Relaxed structures: amorphous SiO2/HfO2 with an oxide layer of 75% Te and 25% Nb

Each slab has the added oxide between SiO2 below and HfO2 above. Learned potentials melted, quenched and relaxed it. DFT then relaxed only its middle, for up to 12 steps.

A slab (Hf24Nb2O113Si24Te6), relaxed in r2SCAN:
169
Lattice="10.5 0 0 0 10.5 0 0 0 30" pbc="T T F"
O 3.967 4.629 5.141
O 3.258 1.998 5.376
O 1.226 3.705 5.432
O 4.621 7.228 5.473
Si 2.859 3.557 5.736
O 6.643 5.344 5.803
Si 5.016 5.669 5.888
O 6.356 9.007 6.138
O 9.648 1.973 6.204
O 9.304 4.615 6.184
O 8.404 7.239 6.242
O 3.869 9.921 6.192
Si 10.417 3.417 6.414
Si 4.815 8.59 6.408
O 8.76 9.915 6.365
Si 3.644 0.997 6.623
Si 8.084 5.656 6.568
Si 7.81 8.662 6.77
Si 8.967 0.831 7.153
O 5.014 1.647 7.211
O 2.965 3.715 7.347
O 4.716 5.544 7.465
O 7.546 1.38 7.711
O 2.458 1.23 7.765
O 0.539 3.223 7.933
O 4.599 8.04 7.937
O 2.336 6.853 8.121
O 8.011 5.58 8.197
Si 2.073 2.758 8.299
O 9.85 0.458 8.447
Si 6.07 1.26 8.358
Si 3.93 6.607 8.363
O 7.625 8.585 8.403
O 5.637 10.237 8.727
O 10.43 6.488 8.921
O 0.984 8.976 9.013
Si 1.234 7.382 9.194
Si 8.995 5.929 9.47
Si 6.658 9.262 9.489
Si 0.113 10.172 9.647
O 5.962 2.174 9.676
O 2.359 3.083 9.823
O 4.164 6.336 9.913
O 9.165 4.572 10.358
O 5.941 8.195 10.404
O 7.524 10.332 10.372
O 1.078 0.677 10.493
O 8.505 7.075 10.584
O 1.593 7.096 10.763
O 9.764 9.486 10.854
Si 5.242 6.873 11.005
O 6.291 5.649 11.143
Si 5.732 2.21 11.274
Si 2.808 3.269 11.351
O 4.33 2.894 11.542
O 2.584 4.79 11.803
Si 7.313 0.009 11.965
O 5.847 0.738 12.001
O 6.786 3.194 11.976
Si 9.409 4.482 11.969
Si 1.631 6.07 12.024
Si 1.441 0.765 12.076
Te 9.232 8.06 12.081
O 2.04 2.237 12.313
O 0.123 5.519 12.288
O 9.793 2.997 12.428
O 4.584 7.274 12.383
Si 6.606 4.743 12.457
O 7.611 8.983 12.542
O 2.44 10.046 12.55
O 8.171 5.062 12.841
O 8.21 0.962 12.893
O 0.198 0.65 13.105
O 2.112 6.847 13.337
Si 9.528 1.746 13.435
O 5.487 5.021 13.544
O 8.972 7.371 14.139
Te 1.969 9.008 14.125
Hf 4.176 6.448 14.164
O 3.608 8.44 14.694
O 9.462 2.159 14.968
O 2.994 5.062 15.15
O 2.228 0.096 15.318
Te 6.631 0.195 15.622
Te 9.596 6.403 15.592
O 6.793 4.356 15.803
O 5.341 6.785 15.774
O 7.665 9.209 15.956
O 10.159 10.326 16.304
O 10.423 7.831 16.444
Te 3.043 3.861 16.554
O 5.166 10.295 16.707
Nb 6.415 5.677 16.809
O 8.148 6.714 16.82
O 7.557 1.221 16.876
Te 1.417 0.015 17.042
Hf 9.473 1.957 17.005
O 1.123 1.849 17.092
O 8.894 3.828 17.384
O 1.626 4.635 17.494
O 4.539 4.682 17.484
Hf 8.96 9.047 17.563
O 9.499 0.315 18.609
Hf 4.808 9.671 18.563
O 7.073 8.843 18.679
O 6.727 5.281 18.813
O 3.699 8.098 18.825
O 3.486 0.554 18.91
O 10.066 8.02 19.025
O 10.167 2.734 19.167
O 6.701 2.792 19.153
O 3.106 3.21 19.193
Hf 8.369 4.073 19.233
Hf 5.011 4.072 19.427
Hf 1.207 4.154 19.463
O 9.813 5.324 19.962
O 1.675 5.963 20.135
O 5.693 0.029 20.202
Hf 9.999 1.175 20.51
O 4.421 5.528 20.478
O 1.319 0.5 20.552
Hf 2.969 1.609 20.562
Nb 10.439 7.122 20.553
Hf 3.372 7.168 20.56
Hf 7 8.905 20.637
Hf 6.761 1.606 20.744
O 8.209 0.121 20.917
O 4.944 2.666 21.076
O 8.483 2.811 21.064
O 1.524 3.023 21.13
O 1.48 8.138 21.145
O 5.115 8.21 21.138
O 8.666 7.911 21.163
O 3.271 1.619 22.786
O 6.768 1.621 22.784
O 10.267 1.618 22.781
O 3.271 6.869 22.784
O 6.764 6.869 22.786
O 10.269 6.868 22.782
O 3.272 4.146 22.977
O 6.766 4.147 22.978
O 10.271 4.144 22.977
O 3.272 9.395 22.977
O 6.767 9.397 22.976
O 10.269 9.396 22.976
Hf 1.521 3.03 23.264
Hf 5.019 3.028 23.268
Hf 8.518 3.03 23.266
Hf 1.519 8.281 23.263
Hf 5.019 8.279 23.267
Hf 8.518 8.281 23.265
Hf 3.272 0.365 24.368
Hf 6.77 0.366 24.368
Hf 10.27 0.368 24.366
Hf 3.271 5.615 24.368
Hf 6.768 5.615 24.37
Hf 10.271 5.615 24.365
O 1.516 1.661 24.738
O 5.023 1.659 24.744
O 8.521 1.66 24.741
O 1.516 6.91 24.735
O 5.019 6.908 24.742
O 8.521 6.907 24.736
O 1.522 4.467 24.791
O 5.017 4.465 24.799
O 8.519 4.466 24.792
O 1.522 9.72 24.79
O 5.02 9.716 24.795
O 8.518 9.718 24.792

A slab (Hf24Nb2O113Si24Te6), relaxed in r2SCAN:
169
Lattice="10.5 0 0 0 10.5 0 0 0 30" pbc="T T F"
O 2.502 4.258 5.112
O 5.231 5.897 5.334
O 10.445 3.09 5.53
Si 3.899 4.96 5.761
O 7.493 2.953 5.956
O 7.966 6.501 5.991
Si 1.437 3.488 6.125
O 4.702 3.563 6.089
Si 9.06 3.06 6.471
Si 6.396 6.218 6.478
O 0.376 6.528 6.504
O 3.147 6.063 6.734
O 2.119 2.193 6.789
Si 6.14 3.351 6.838
Si 9.309 6.097 6.874
O 9.16 4.525 7.115
O 5.918 7.503 7.334
O 6.425 4.864 7.415
Si 1.668 5.991 7.424
O 9.197 1.808 7.504
O 1.319 4.409 7.485
O 5.834 2.175 7.908
O 5.696 10.062 8.072
O 3.481 0.656 8.154
Si 2.323 1.757 8.341
O 9.209 6.753 8.322
Si 6.169 8.598 8.493
Si 5.029 0.92 8.572
O 7.749 8.847 8.685
O 0.892 1.212 8.863
O 1.892 6.64 8.904
Si 9.854 1.72 8.986
O 2.972 3.006 9.157
Si 9.063 8.075 9.28
O 10.498 8.93 9.427
O 9.975 3.244 9.489
O 5.556 7.935 9.882
O 8.97 0.882 10.061
O 4.848 0.796 10.227
Si 1.591 6.349 10.434
O 0.225 5.509 10.535
O 2.468 10.065 10.457
Si 2.991 3.79 10.569
Si 1.09 9.209 10.648
Si 0.098 3.923 10.792
O 2.804 5.381 10.798
O 8.787 7.649 10.811
O 4.519 3.657 11.067
O 1.543 3.265 11.215
O 1.528 7.739 11.229
Si 3.841 0.004 11.274
Si 5.34 7.723 11.507
Te 7.861 1.494 11.615
O 6.915 0.007 11.833
O 9.396 3.776 11.864
O 4.372 9.049 11.881
O 0.394 9.99 11.872
O 4.962 6.16 11.994
Si 5.234 4.495 12.321
Si 8.257 7.676 12.331
O 6.693 7.945 12.347
O 3.433 1.153 12.445
O 6.72 4.127 12.681
O 8.591 6.243 12.988
O 9.145 1.018 13.063
Si 9.314 4.835 13.089
O 9.011 8.803 13.245
Si 9.953 10.11 13.154
O 0.414 5.165 13.276
O 4.326 3.617 13.496
Si 3.364 2.302 13.66
O 1.926 3.05 14.069
O 8.979 3.93 14.392
Si 1.382 4.574 14.41
O 0.38 10.154 14.535
O 2.611 5.638 14.58
O 3.729 1.387 14.984
Te 1.929 9.191 15.117
O 6.892 8.039 15.229
O 6.74 5.261 15.357
Te 7.549 3.528 15.499
O 0.574 4.781 15.825
O 4.599 6.798 15.796
O 1.035 7.741 15.828
Te 7.139 9.783 15.899
Te 3.744 5.074 16.099
Te 6.389 6.661 16.621
O 9.047 6.58 16.708
O 2.272 10.01 16.76
Nb 3.701 1.419 16.93
Nb 0.247 6.324 16.943
O 8.567 3.727 17.003
O 8.596 9.47 17.003
O 5.604 9.689 17.015
O 5.173 2.401 17.286
O 2.356 2.567 17.277
O 2.486 5.485 17.487
O 5.135 5.232 17.601
O 0.111 5.253 18.635
O 0.465 7.797 18.619
O 3.712 0.345 18.662
O 0.153 2.742 18.929
Hf 1.836 3.921 18.925
O 7.317 5.255 18.913
O 3.74 8.175 18.921
O 0.2 10.386 18.897
O 7.217 0.024 18.981
O 7.273 2.713 19.007
O 7.131 8.033 18.974
Hf 5.664 3.947 19.087
Hf 1.979 9.393 19.065
Hf 8.893 9.39 19.102
Hf 8.928 3.976 19.15
Hf 5.495 9.401 19.17
O 3.731 3.288 19.28
O 2.094 5.572 20.25
Hf 0.217 1.366 20.42
O 5.314 5.58 20.378
Hf 7.243 6.641 20.397
Hf 0.264 6.667 20.355
Hf 3.724 6.823 20.446
O 2.057 0.297 20.545
Hf 7.223 1.383 20.488
Hf 3.711 1.599 20.461
O 5.354 0.317 20.621
O 9.073 5.518 20.614
O 8.982 0.265 20.677
O 9.074 8.05 20.728
O 1.873 2.813 20.843
O 1.913 8.118 20.822
O 5.544 2.811 20.913
O 8.976 2.8 20.887
O 5.459 8.099 20.892
O 0.223 1.683 22.531
O 3.72 1.683 22.531
O 7.222 1.686 22.53
O 0.224 6.934 22.533
O 3.721 6.934 22.534
O 7.225 6.935 22.533
O 0.228 4.211 22.728
O 3.727 4.21 22.727
O 7.228 4.212 22.725
O 0.226 9.46 22.727
O 3.726 9.46 22.727
O 7.226 9.461 22.724
Hf 1.976 3.095 23.017
Hf 5.477 3.097 23.015
Hf 8.977 3.097 23.015
Hf 1.976 8.346 23.019
Hf 5.476 8.348 23.016
Hf 8.976 8.347 23.017
Hf 0.227 0.432 24.115
Hf 3.727 0.433 24.115
Hf 7.227 0.433 24.113
Hf 0.228 5.682 24.117
Hf 3.728 5.68 24.117
Hf 7.228 5.682 24.116
O 1.973 1.725 24.49
O 5.474 1.727 24.486
O 8.974 1.727 24.486
O 1.979 4.534 24.542
O 5.479 4.535 24.541
O 8.978 4.535 24.541
O 1.974 6.975 24.492
O 5.474 6.976 24.489
O 8.976 6.976 24.49
O 1.977 9.784 24.541
O 5.478 9.785 24.54
O 8.976 9.785 24.541

A slab (Hf24Nb2O113Si24Te6), relaxed in r2SCAN:
169
Lattice="10.5 0 0 0 10.5 0 0 0 30" pbc="T T F"
O 4.016 4.548 5.322
O 1.372 5.433 5.441
O 9.2 5.596 5.393
O 5.059 8.904 5.402
O 6.581 5.103 5.527
O 3.246 7.139 5.501
O 7.426 7.683 5.567
O 7.062 10.428 5.639
O 5.934 2.507 5.685
O 8.515 2.015 5.788
O 2.529 9.743 5.78
Si 2.9 5.617 5.909
O 0.161 3.307 5.961
Si 5.436 4.038 5.993
Si 7.759 6.128 5.976
O 0.315 0.647 6.091
Si 0.003 4.905 6.114
Si 3.629 8.592 6.073
Si 6.535 8.962 6.068
Si 7.073 1.446 6.219
Si 9.963 1.967 6.491
Si 1.467 10.311 6.864
O 2.956 5.472 7.534
O 5.168 4.098 7.608
O 7.894 6.068 7.587
O 0.84 8.974 7.583
O 10.377 5.223 7.713
O 3.792 8.636 7.709
O 6.391 8.9 7.707
O 7.075 1.338 7.837
O 2.117 0.875 7.938
O 9.82 1.981 8.111
O 5.305 6.587 8.068
Si 4.356 5.309 8.332
O 4.625 1.343 8.417
Si 5.158 8.145 8.45
Si 9.157 5.873 8.566
O 9.689 7.342 9.037
Si 0.042 8.72 9.01
Si 6.09 1.587 9.076
O 9.598 10.035 9.127
Si 3.221 1.068 9.154
Si 9.71 1.112 9.459
O 8.556 4.895 9.748
O 6.438 3.038 9.752
O 3.992 5.18 9.869
O 5.208 8.356 10.025
O 3.485 10.278 10.138
O 6.075 0.39 10.174
O 3.106 2.31 10.217
O 8.455 1.41 10.435
O 0.49 1.536 10.364
O 0.959 8.722 10.359
Si 7.334 4.162 10.548
Si 4.961 9.812 10.676
O 6.291 5.273 11.104
Si 4.681 5.275 11.317
Si 3.361 2.589 11.807
O 7.893 3.426 11.897
Si 1.12 9.062 11.934
Si 0.726 1.523 11.975
Si 8.274 1.845 11.997
O 4.112 3.985 12.116
O 1.538 5.62 12.124
O 4.29 6.541 12.225
O 1.418 0.108 12.265
O 5.232 9.677 12.252
O 4.411 1.571 12.502
O 1.863 2.576 12.46
O 2.347 8.302 12.645
O 7.084 1.045 12.739
O 9.758 1.698 12.691
O 10.2 8.806 12.748
Si 5.546 0.554 13.058
Te 2.606 6.504 13.251
O 8.529 5.206 14.143
O 0.436 6.983 14.519
O 5.318 0.259 14.596
Te 6.828 4.496 14.677
Te 9.973 8.583 14.65
O 7.255 2.72 15.014
Te 10.14 5.152 15.295
O 0.723 9.678 15.459
O 7.87 10.464 16.134
O 6.71 5.072 16.443
O 9.206 3.795 16.478
O 9.333 6.363 16.458
Nb 5.039 10.492 16.48
O 3.226 10.468 16.715
Hf 7.913 1.834 16.773
O 1.571 4.048 16.82
O 5.772 8.944 17.146
O 9.911 1.334 17.222
O 5.884 1.466 17.231
Te 7.947 8.822 17.303
Hf 1.164 10.385 17.447
Te 3.28 3.243 17.539
O 1.899 1.839 17.887
Hf 0.169 3.083 17.903
Hf 8.166 5.273 17.957
O 9.865 8.885 17.951
O 1.903 8.709 18.345
O 3.482 4.925 18.401
O 7.888 3.064 18.491
O 9.991 4.969 18.675
O 7.696 7.306 18.712
O 7.653 10.124 18.722
O 3.985 2.707 19.334
O 0.569 0.05 19.459
O 4.1 10.066 19.636
O 7.245 5.191 19.797
Hf 3.256 8.258 19.76
Hf 0.252 8.416 19.834
O 0.528 3.019 19.861
O 1.451 6.759 19.922
O 4.529 6.752 20.204
Hf 4.037 4.851 20.378
Hf 7.505 3.166 20.486
Hf 0.395 5.129 20.536
Nb 7.548 10.415 20.575
Hf 4.108 1.174 20.674
O 6.237 1.34 20.683
O 9.482 6.816 20.714
Hf 7.531 6.961 20.72
O 8.789 1.459 20.766
Hf 0.455 1.318 20.909
O 6.402 8.896 20.993
O 5.642 3.844 21.149
O 2.262 4.4 21.132
O 2.009 8.96 21.106
O 9.156 9.298 21.059
O 9.161 4.053 21.214
O 2.328 1.525 21.341
O 3.998 0.069 22.748
O 7.501 0.067 22.745
O 0.499 5.316 22.735
O 3.999 5.316 22.736
O 7.501 5.317 22.735
O 0.497 0.068 22.75
O 0.498 2.789 22.937
O 3.999 2.788 22.935
O 7.497 2.789 22.936
O 0.499 8.041 22.941
O 3.999 8.042 22.94
O 7.498 8.041 22.939
Hf 2.249 3.903 23.217
Hf 5.748 3.902 23.219
Hf 9.247 3.903 23.218
Hf 2.249 9.156 23.232
Hf 5.75 9.154 23.23
Hf 9.249 9.155 23.231
Hf 0.497 1.321 24.331
Hf 3.998 1.319 24.33
Hf 7.498 1.317 24.329
Hf 0.498 6.563 24.322
Hf 3.998 6.564 24.322
Hf 7.498 6.564 24.322
O 2.25 0.022 24.707
O 5.753 0.02 24.704
O 9.247 0.022 24.706
O 2.249 2.464 24.747
O 9.246 2.464 24.748
O 2.248 5.268 24.692
O 5.75 5.268 24.692
O 9.251 5.269 24.692
O 5.747 2.462 24.75
O 2.249 7.708 24.751
O 5.747 7.708 24.752
O 9.246 7.709 24.751

A slab (Hf24Nb2O113Si24Te6), relaxed in r2SCAN:
169
Lattice="10.5 0 0 0 10.5 0 0 0 30" pbc="T T F"
O 4.233 2.712 5.249
O 6.726 3.791 5.179
O 1.91 1.123 5.639
O 9.252 4.657 5.676
O 4.84 5.424 5.843
Si 5.255 3.833 5.864
O 0.233 6.815 5.992
O 0.331 9.541 6.014
Si 3.357 1.663 6.165
Si 7.985 3.82 6.207
O 4.16 0.255 6.393
O 8.288 2.269 6.526
O 8.543 8.26 6.468
Si 10.364 5.351 6.631
Si 10.164 8.204 6.628
Si 1.011 0.326 6.74
O 1.026 4.237 6.774
O 6.202 9.382 6.867
O 4.175 7.852 6.999
Si 4.406 6.244 7.209
Si 4.647 9.438 7.246
O 10.489 1.35 7.446
O 2.946 2.609 7.447
O 5.408 3.419 7.461
Si 7.622 9.087 7.521
O 7.623 4.59 7.597
O 3.037 5.492 7.6
Si 8.918 1.454 7.764
Si 2.288 4.052 7.775
O 8.337 10.475 7.858
O 1.908 10.267 7.965
O 9.9 5.67 8.163
O 10.433 8.205 8.242
O 5.475 5.844 8.418
Si 6.268 4.406 8.45
O 4.267 9.809 8.787
O 7.386 8.302 8.906
O 8.599 2.178 9.162
Si 10.288 6.881 9.169
O 2.035 4.019 9.378
Si 1.866 10.462 9.593
O 6.559 3.701 9.866
O 1.144 6.44 9.927
O 5.91 0.616 10.315
O 3.136 0.79 10.299
O 9.156 7.177 10.293
Si 4.481 10.365 10.26
O 0.544 0.539 10.412
Si 7.926 2.973 10.415
Si 7.976 8.266 10.387
O 1.895 9.029 10.438
Si 1.714 5.066 10.585
O 8.286 9.841 10.704
Si 7.193 0.359 11.309
O 8.635 4.117 11.262
O 6.804 7.827 11.427
O 4.518 9.221 11.421
O 0.583 4.36 11.457
O 7.733 1.835 11.568
O 2.937 5.349 11.623
Te 1.009 9.857 11.996
O 10.161 8.712 12.256
Si 5.789 8.754 12.33
Si 9.773 4.443 12.376
O 6.598 10.156 12.651
O 9.47 5.895 12.977
Si 3.129 5.133 13.247
Te 5.15 2.417 13.392
O 4.458 4.202 13.481
O 9.963 3.395 13.599
O 5.451 7.981 13.663
O 1.88 4.346 13.869
Te 8.652 7.391 13.872
O 3.842 1.244 13.961
O 3.333 6.554 13.98
O 1.36 1.731 14.325
Si 0.839 3.252 14.488
Si 4.199 7.737 14.714
O 3.359 9.143 14.707
O 6.164 2.584 14.912
O 0.81 9.747 14.939
Nb 2.386 0.277 15.132
O 7.563 6.385 15.054
O 10.186 7.258 15.065
O 8.591 9.315 15.114
O 0.707 3.574 16.057
O 4.739 7.432 16.186
Te 10.008 8.812 16.196
O 3.653 3.123 16.622
O 4.849 0.765 16.706
O 2.266 0.475 16.923
Hf 5.543 2.821 16.886
O 6.042 4.756 16.96
Nb 7.418 5.986 16.956
O 8.777 4.828 17.087
O 2.623 5.843 17.263
O 8.479 7.757 17.329
Te 6.286 10.077 17.27
O 7.293 1.239 17.524
Hf 2.023 3.955 17.455
Te 3.316 7.422 17.993
Hf 3.491 0.949 18.542
O 4.961 9.86 18.744
O 5.031 2.359 18.824
O 4.788 6.649 18.814
O 9.969 2.55 18.933
O 7.369 9.661 18.932
O 2.293 2.509 18.984
O 0.816 4.573 18.968
Hf 9.148 4.467 19.085
O 7.4 6.061 19.059
O 9.838 9.833 19.108
O 9.892 6.405 19.241
Hf 8.609 1.122 19.275
Hf 8.741 8 19.438
O 7.6 3.185 19.534
O 2.18 7.353 19.611
O 2.389 10.356 19.761
Hf 0.982 3.016 20.5
Hf 5.874 6.441 20.506
Hf 5.978 2.661 20.584
Hf 0.98 6.082 20.551
Hf 6.008 9.742 20.614
Hf 0.74 9.827 20.581
O 7.332 0.942 20.769
O 7.304 7.995 20.818
O 4.789 0.959 21.036
O 10.317 1.078 21.009
O 9.926 4.437 21.049
O 5.269 4.546 20.983
O 10.244 8.059 21.04
O 2.116 4.524 21.076
O 4.802 8.093 21.082
O 0.785 2.783 22.703
O 6.035 2.786 22.702
O 0.783 6.273 22.704
O 6.034 6.276 22.704
O 0.781 9.774 22.7
O 6.031 9.779 22.698
O 3.507 2.776 22.902
O 8.756 2.777 22.896
O 3.505 6.274 22.903
O 8.755 6.276 22.9
O 3.503 9.772 22.896
O 8.754 9.777 22.89
Hf 4.617 1.024 23.184
Hf 9.869 1.027 23.182
Hf 4.622 4.526 23.19
Hf 9.871 4.527 23.186
Hf 4.617 8.024 23.186
Hf 9.868 8.026 23.183
Hf 2.033 2.773 24.29
Hf 7.283 2.775 24.286
Hf 2.031 6.271 24.291
Hf 7.283 6.276 24.289
Hf 2.03 9.77 24.287
Hf 7.282 9.776 24.282
O 0.735 1.027 24.656
O 3.175 1.018 24.709
O 5.986 1.03 24.655
O 8.427 1.024 24.707
O 0.738 4.526 24.664
O 3.181 4.522 24.716
O 5.989 4.529 24.665
O 8.431 4.524 24.71
O 0.734 8.023 24.659
O 3.176 8.023 24.714
O 5.987 8.03 24.657
O 8.427 8.029 24.708

A slab (Hf24Nb2O113Si24Te6), relaxed in r2SCAN:
169
Lattice="10.5 0 0 0 10.5 0 0 0 30" pbc="T T F"
O 2.177 1.953 5
O 4.917 3.121 5.262
O 10.025 1.533 5.418
O 7.594 2.522 5.514
O 1.139 9.95 5.52
O 7.888 10.375 5.647
Si 1.027 1.058 5.778
Si 3.613 2.255 5.773
O 4.228 0.771 5.947
O 7.317 7.693 6.044
Si 8.544 1.323 6.063
Si 6.32 3.353 6.099
O 6.665 4.953 6.106
O 0.892 7.412 6.259
O 9.104 5.886 6.38
O 3.289 8.769 6.398
O 0.946 4.78 6.601
Si 1.653 8.799 6.567
Si 7.343 9.203 6.647
Si 7.544 6.204 6.687
Si 0.102 6.146 6.909
Si 4.272 9.977 6.917
O 5.803 9.532 7.039
O 3.107 3.1 7.073
O 1.308 1.248 7.384
O 6.145 2.661 7.577
Si 2.081 4.221 7.608
O 8.712 1.345 7.707
O 8.376 9.32 7.927
O 3.034 5.487 7.964
O 1.35 9.315 8.109
O 3.615 0.023 8.302
O 7.179 6.339 8.266
Si 2.012 0.276 8.495
O 10.498 6.438 8.488
Si 8.544 0.18 8.831
O 1.392 3.785 9.009
O 5.105 4.35 9.02
Si 5.881 2.965 9.153
Si 4.005 5.461 9.249
O 4.778 6.851 9.391
Si 6.393 6.834 9.62
O 7.21 0.37 9.716
O 9.733 10.276 9.849
O 7.266 3.236 9.912
O 9.059 4.973 9.912
O 1.81 0.838 10.013
Si 10.037 6.219 9.982
O 6.613 8.351 10.08
O 5.052 2.003 10.157
Si 1.691 4.365 10.493
O 9.402 7.593 10.484
O 3.173 5.021 10.571
Si 7.791 4.495 10.753
O 6.772 5.766 10.791
O 0.766 5.649 10.9
Si 6.841 9.742 10.851
Si 9.565 9.127 11.02
Si 1.938 1.518 11.504
O 1.558 3.111 11.473
O 5.572 10.336 11.631
Si 5.023 1.38 11.675
O 8.164 9.507 11.772
O 0.337 9.122 11.944
O 3.454 1.347 12.042
O 8.267 3.925 12.173
Te 1.949 7.977 12.38
O 0.977 0.965 12.668
O 5.863 2.186 12.806
O 3.326 6.754 13.197
O 0.737 7.006 13.443
O 8.62 6.3 13.527
O 2.275 9.328 13.675
Te 8.898 4.505 13.891
Si 1.168 0.031 14.002
Te 2.744 5.168 14.049
Si 6.542 2.25 14.315
O 7.629 1.073 14.532
O 10.25 9.818 14.503
O 7.266 3.749 14.581
O 4.523 4.861 14.592
Hf 9.815 7.641 14.838
O 1.863 0.881 15.181
O 9.993 1.914 15.54
O 5.441 2.094 15.467
O 2.232 5.698 15.731
O 8.234 8.686 15.672
Hf 8.874 0.254 15.831
O 9.23 5.816 15.881
O 6.588 6.533 15.911
O 4.143 7.448 15.958
O 0.658 7.874 16.205
Nb 4.887 5.72 16.329
Te 0.973 1.889 16.74
Te 6.451 8.741 16.807
O 0.5 3.772 16.995
O 3.85 3.887 17.041
Hf 2.382 7.429 17.038
Nb 8.001 5.888 17.268
O 7.387 10.341 17.329
Hf 4.981 2.258 17.373
O 10.217 0.435 17.582
O 6.348 4.778 17.55
O 3.782 0.825 17.806
O 4.035 6.212 18.005
O 7.192 7.537 18.088
O 6.775 2.008 18.319
O 8.651 4.236 18.277
O 1.601 6.148 18.489
O 9.347 6.591 18.492
O 2.385 8.683 18.638
Hf 0.127 4.729 18.712
O 5.443 9.202 18.805
Hf 3.295 4.502 18.964
Hf 6.968 3.783 19.324
O 4.969 3.507 19.363
Hf 7.067 0.283 19.509
O 1.607 3.596 19.452
O 8.601 9.382 19.508
Hf 3.5 10.364 19.555
Hf 10.3 0 19.666
O 1.698 0.793 19.814
O 8.807 1.462 19.874
O 5.209 0.926 20.104
Te 5.338 7.55 20.229
Hf 1.805 7.312 20.269
Hf 8.784 7.466 20.285
O 7.286 5.576 20.408
O 0.178 8.501 20.427
O 3.323 5.77 20.541
O 0.044 5.84 20.551
O 3.713 8.499 20.759
O 6.886 8.345 20.915
O 6.979 3.126 21.298
O 3.468 3.147 21.447
O 10.456 3.164 21.429
O 3.403 0.65 21.663
O 7.123 0.638 21.656
O 10.42 0.64 21.666
Hf 5.147 2.081 21.828
Hf 1.722 2.152 21.767
Hf 8.774 2.129 21.911
O 1.731 6.612 22.257
O 5.233 6.612 22.252
O 8.745 6.608 22.256
Hf 0.003 5.075 22.456
Hf 3.502 5.078 22.454
Hf 7.007 5.076 22.454
O 1.736 9.183 22.934
O 5.241 9.184 22.922
O 8.736 9.179 22.937
O 1.751 4.089 22.953
O 5.253 4.092 22.951
O 8.751 4.085 22.961
Hf 3.483 10.284 23.471
Hf 6.984 10.283 23.483
Hf 10.481 10.281 23.481
O 1.741 1.119 23.636
O 5.24 1.119 23.638
O 8.742 1.115 23.654
Hf 1.738 7.515 24.063
Hf 5.239 7.52 24.057
Hf 8.742 7.511 24.064
O 3.492 6.264 24.195
O 6.992 6.266 24.192
O 10.493 6.26 24.201
O 3.494 8.706 24.774
O 6.982 8.704 24.783
O 10.488 8.701 24.782
